Relaxed structures from a DFT study of Al(C2H5)Br2 adsorbed on Al/Sc-terminated Al3Sc(111)

They can include metastable forms and reference structures, such as a clean host or a free molecule. Learned potentials proposed many of the starting structures, and made any amorphous part.

A slab (Al49Br2C2H5Sc16), relaxed in rev-vdW-DF2 with the first 32 atoms held:
74
Lattice="11.5808 0 0 -5.7904 10.0292 0 0 0 25" pbc="T T F"
Sc 0 0 6
Al 2.895 0 6
Sc 5.79 0 6
Al 8.686 0 6
Al -1.448 2.507 6
Al 1.448 2.507 6
Al 4.343 2.507 6
Al 7.238 2.507 6
Sc -2.895 5.015 6
Al 0 5.015 6
Sc 2.895 5.015 6
Al 5.79 5.015 6
Al -4.343 7.522 6
Al -1.448 7.522 6
Al 1.448 7.522 6
Al 4.343 7.522 6
Al 1.448 0.836 8.364
Al 4.343 0.836 8.364
Al 7.238 0.836 8.364
Al 10.133 0.836 8.364
Sc 0 3.343 8.364
Al 2.895 3.343 8.364
Sc 5.79 3.343 8.364
Al 8.686 3.343 8.364
Al -1.448 5.85 8.364
Al 1.448 5.85 8.364
Al 4.343 5.85 8.364
Al 7.238 5.85 8.364
Sc -2.895 8.358 8.364
Al 0 8.358 8.364
Sc 2.895 8.358 8.364
Al 5.79 8.358 8.364
Sc 2.888 1.672 10.704
Sc 8.674 1.681 10.719
Al -1.455 4.167 10.741
Al -2.909 6.705 10.747
Sc 0.014 6.677 10.716
Sc 5.795 6.693 10.699
Al 1.439 9.224 10.744
Al -0.006 1.721 10.777
Al 5.774 1.69 10.815
Al 1.441 4.163 10.772
Al 4.346 4.179 10.806
Al 7.191 4.164 10.783
Al 2.915 6.696 10.764
Al -4.31 9.18 10.772
Al -1.46 9.191 10.811
Al 4.305 9.181 10.774
Al 1.496 7.633 13.029
Sc 0.002 0.013 13.054
Al -0.098 4.943 13.083
Sc 8.663 5.024 13.085
Al -1.489 7.514 13.118
Al 1.423 2.514 13.245
Al 4.326 2.561 13.235
Al 7.207 2.566 13.226
Sc 2.836 5.067 13.198
Al -4.337 7.557 13.23
Al 4.364 7.564 13.202
Al -2.938 10.027 13.222
Al 2.933 10.008 13.196
Al -1.455 2.523 13.276
Al 5.759 5.022 13.257
Sc 0.002 10.026 13.276
Al -0.333 7.734 15.462
Br 1.653 6.087 15.638
H -2.863 5.782 15.673
Br 0.346 9.985 16.061
H -1.458 4.892 16.334
C -2.193 5.682 16.554
C -1.524 7.022 16.877
H -2.286 7.799 17.064
H -2.83 5.322 17.378
H -0.931 6.94 17.804

A slab (Al49Br2C2H5Sc16), relaxed in rev-vdW-DF2 with the first 32 atoms held:
74
Lattice="11.5808 0 0 -5.7904 10.0292 0 0 0 25" pbc="T T F"
Sc 0 0 6
Al 2.895 0 6
Sc 5.79 0 6
Al 8.686 0 6
Al -1.448 2.507 6
Al 1.448 2.507 6
Al 4.343 2.507 6
Al 7.238 2.507 6
Sc -2.895 5.015 6
Al 0 5.015 6
Sc 2.895 5.015 6
Al 5.79 5.015 6
Al -4.343 7.522 6
Al -1.448 7.522 6
Al 1.448 7.522 6
Al 4.343 7.522 6
Al 1.448 0.836 8.364
Al 4.343 0.836 8.364
Al 7.238 0.836 8.364
Al 10.133 0.836 8.364
Sc 0 3.343 8.364
Al 2.895 3.343 8.364
Sc 5.79 3.343 8.364
Al 8.686 3.343 8.364
Al -1.448 5.85 8.364
Al 1.448 5.85 8.364
Al 4.343 5.85 8.364
Al 7.238 5.85 8.364
Sc -2.895 8.358 8.364
Al 0 8.358 8.364
Sc 2.895 8.358 8.364
Al 5.79 8.358 8.364
Al -0.016 1.681 10.743
Sc 2.891 1.692 10.72
Al 5.807 1.658 10.744
Sc 8.682 1.663 10.717
Sc -0.005 6.685 10.706
Sc 5.792 6.694 10.702
Al -4.34 9.181 10.745
Al -1.413 4.153 10.77
Al 1.426 4.182 10.775
Al 4.357 4.193 10.763
Al 7.205 4.158 10.769
Al -2.893 6.729 10.773
Al 2.891 6.703 10.814
Al -1.458 9.189 10.809
Al 1.448 9.179 10.807
Al 4.299 9.168 10.781
Al 4.463 2.499 13.036
Al 1.337 2.461 13.088
Sc -2.882 5.011 13.051
Al -2.924 9.995 13.118
Sc 5.786 10.008 13.085
Al 7.245 2.559 13.203
Sc 2.91 4.942 13.195
Al -0.014 4.98 13.231
Al 5.831 5.002 13.184
Al -4.314 7.525 13.231
Al -1.464 7.487 13.235
Al 1.479 7.496 13.239
Al 2.925 9.969 13.218
Sc 5.786 0.006 13.276
Al -1.445 2.506 13.274
Al 4.338 7.502 13.272
Al 3.644 0.85 15.46
Br 3.222 3.415 15.621
H -5.104 9.688 15.687
Br 5.932 0.314 16.063
H 0.62 1.33 16.324
C 0.934 0.301 16.56
C 2.428 0.212 16.888
H -3.074 9.196 17.098
H -5.49 9.973 17.388
H 2.653 0.785 17.805

A slab (Al49Br2C2H5Sc16), relaxed in rev-vdW-DF2 with the first 32 atoms held:
74
Lattice="11.5808 0 0 -5.7904 10.0292 0 0 0 25" pbc="T T F"
Sc 0 0 6
Al 2.895 0 6
Sc 5.79 0 6
Al 8.686 0 6
Al -1.448 2.507 6
Al 1.448 2.507 6
Al 4.343 2.507 6
Al 7.238 2.507 6
Sc -2.895 5.015 6
Al 0 5.015 6
Sc 2.895 5.015 6
Al 5.79 5.015 6
Al -4.343 7.522 6
Al -1.448 7.522 6
Al 1.448 7.522 6
Al 4.343 7.522 6
Al 1.448 0.836 8.364
Al 4.343 0.836 8.364
Al 7.238 0.836 8.364
Al 10.133 0.836 8.364
Sc 0 3.343 8.364
Al 2.895 3.343 8.364
Sc 5.79 3.343 8.364
Al 8.686 3.343 8.364
Al -1.448 5.85 8.364
Al 1.448 5.85 8.364
Al 4.343 5.85 8.364
Al 7.238 5.85 8.364
Sc -2.895 8.358 8.364
Al 0 8.358 8.364
Sc 2.895 8.358 8.364
Al 5.79 8.358 8.364
Sc 2.87 1.669 10.697
Sc 8.679 1.662 10.726
Al 4.348 4.163 10.744
Sc 0.003 6.683 10.716
Sc 5.792 6.69 10.714
Al 4.328 9.17 10.749
Al -0.008 1.707 10.769
Al 5.76 1.676 10.758
Al -1.444 4.177 10.79
Al 1.402 4.164 10.771
Al 7.225 4.192 10.759
Al -2.886 6.708 10.801
Al 2.898 6.729 10.778
Al -4.308 9.168 10.768
Al -1.463 9.182 10.81
Al 1.449 9.179 10.778
Al 7.233 2.568 12.987
Al 4.317 2.548 13.115
Sc 2.892 5.017 13.072
Al 2.981 9.943 13.13
Sc -5.764 10.015 13.054
Sc 5.826 0.051 13.223
Al -1.386 2.476 13.197
Al 0.024 4.981 13.213
Al 5.749 5.035 13.154
Sc 8.675 4.993 13.245
Al -4.306 7.56 13.232
Al -1.446 7.554 13.241
Al -2.886 10.016 13.24
Al 1.43 2.516 13.26
Al 1.472 7.534 13.257
Al 4.343 7.522 13.275
Al 6.673 3.794 15.399
Br 6.738 1.192 15.682
H 3.609 4.879 15.718
Br 8.863 4.637 16.029
H 3.608 3.203 16.325
C 3.913 4.233 16.567
C 5.416 4.349 16.826
H 5.686 5.397 17.052
H 3.317 4.563 17.433
H 5.695 3.76 17.718

A slab (Al49Br2C2H5Sc16), relaxed in rev-vdW-DF2 with the first 32 atoms held:
74
Lattice="11.5808 0 0 -5.7904 10.0292 0 0 0 25" pbc="T T F"
Sc 0 0 6
Al 2.895 0 6
Sc 5.79 0 6
Al 8.686 0 6
Al -1.448 2.507 6
Al 1.448 2.507 6
Al 4.343 2.507 6
Al 7.238 2.507 6
Sc -2.895 5.015 6
Al 0 5.015 6
Sc 2.895 5.015 6
Al 5.79 5.015 6
Al -4.343 7.522 6
Al -1.448 7.522 6
Al 1.448 7.522 6
Al 4.343 7.522 6
Al 1.448 0.836 8.364
Al 4.343 0.836 8.364
Al 7.238 0.836 8.364
Al 10.133 0.836 8.364
Sc 0 3.343 8.364
Al 2.895 3.343 8.364
Sc 5.79 3.343 8.364
Al 8.686 3.343 8.364
Al -1.448 5.85 8.364
Al 1.448 5.85 8.364
Al 4.343 5.85 8.364
Al 7.238 5.85 8.364
Sc -2.895 8.358 8.364
Al 0 8.358 8.364
Sc 2.895 8.358 8.364
Al 5.79 8.358 8.364
Sc 2.887 1.664 10.702
Sc 8.691 1.68 10.722
Al 7.256 4.174 10.741
Sc -0.001 6.691 10.709
Sc 5.773 6.683 10.732
Al -4.326 9.192 10.743
Al 4.321 9.198 10.743
Al 0 1.723 10.767
Al 5.789 1.707 10.766
Al -1.435 4.188 10.799
Al 1.431 4.174 10.812
Al 4.337 4.16 10.764
Al -2.899 6.701 10.815
Al 2.883 6.703 10.777
Al -1.482 9.171 10.77
Al 1.486 9.176 10.768
Sc 0.016 0.02 13.05
Al 5.857 4.911 13.036
Sc 0.007 10.014 13.049
Al 4.327 7.647 13.108
Al -1.368 2.51 13.197
Al 4.372 2.468 13.177
Al 7.184 2.469 13.191
Al 0.04 4.997 13.234
Sc 2.966 5.035 13.197
Al -1.43 7.548 13.24
Al 1.473 7.548 13.234
Al -4.333 7.565 13.176
Al -2.889 9.999 13.237
Al 8.689 0.003 13.282
Al 1.462 2.521 13.268
Sc 8.68 5.006 13.262
Al 6.878 6.306 15.485
Br 4.436 5.41 15.628
Br 8.532 4.586 16.011
H -3.123 8.897 16.32
H 6.045 8.267 16.857
C 6.872 7.553 17.018
C -3.377 8.292 17.205
H -2.543 7.593 17.372
H 6.614 6.975 17.922
H -3.41 8.976 18.069

A slab (Al49Br2C2H5Sc16), relaxed in rev-vdW-DF2 with the first 32 atoms held:
74
Lattice="11.5808 0 0 -5.7904 10.0292 0 0 0 25" pbc="T T F"
Sc 0 0 6
Al 2.895 0 6
Sc 5.79 0 6
Al 8.686 0 6
Al -1.448 2.507 6
Al 1.448 2.507 6
Al 4.343 2.507 6
Al 7.238 2.507 6
Sc -2.895 5.015 6
Al 0 5.015 6
Sc 2.895 5.015 6
Al 5.79 5.015 6
Al -4.343 7.522 6
Al -1.448 7.522 6
Al 1.448 7.522 6
Al 4.343 7.522 6
Al 1.448 0.836 8.364
Al 4.343 0.836 8.364
Al 7.238 0.836 8.364
Al 10.133 0.836 8.364
Sc 0 3.343 8.364
Al 2.895 3.343 8.364
Sc 5.79 3.343 8.364
Al 8.686 3.343 8.364
Al -1.448 5.85 8.364
Al 1.448 5.85 8.364
Al 4.343 5.85 8.364
Al 7.238 5.85 8.364
Sc -2.895 8.358 8.364
Al 0 8.358 8.364
Sc 2.895 8.358 8.364
Al 5.79 8.358 8.364
Al 0 1.688 10.745
Sc 2.895 1.654 10.696
Sc 8.689 1.694 10.713
Al -1.455 4.165 10.725
Sc 0.004 6.667 10.749
Sc 5.798 6.684 10.71
Al 5.782 1.681 10.791
Al 1.421 4.152 10.807
Al 4.348 4.162 10.786
Al 7.184 4.16 10.758
Al -2.894 6.718 10.762
Al 2.915 6.688 10.754
Al -4.306 9.164 10.763
Al -1.458 9.18 10.794
Al 1.467 9.199 10.793
Al 4.314 9.171 10.758
Sc 8.646 5.012 13.034
Sc 5.784 10.016 13.048
Al 1.444 7.564 13.053
Sc 5.802 0 13.25
Al 8.735 0.129 13.169
Al 1.434 2.417 13.158
Al 4.344 2.546 13.188
Al -1.408 2.552 13.222
Al 7.199 2.568 13.19
Al -0.122 4.987 13.224
Sc 2.856 5.018 13.187
Al 5.765 4.998 13.243
Al -1.524 7.493 13.211
Al 4.331 7.538 13.195
Al -2.936 9.977 13.212
Al -4.348 7.535 13.253
Al 1.916 8.935 15.268
Br 1.328 5.13 15.4
Br 5.682 0.053 16.031
H 3.595 7.507 16.534
H 4.675 9.812 16.515
C 3.019 8.404 16.818
C 3.958 9.521 17.3
H 9.195 0.4 17.586
H 2.331 8.096 17.623
H 4.545 9.204 18.177
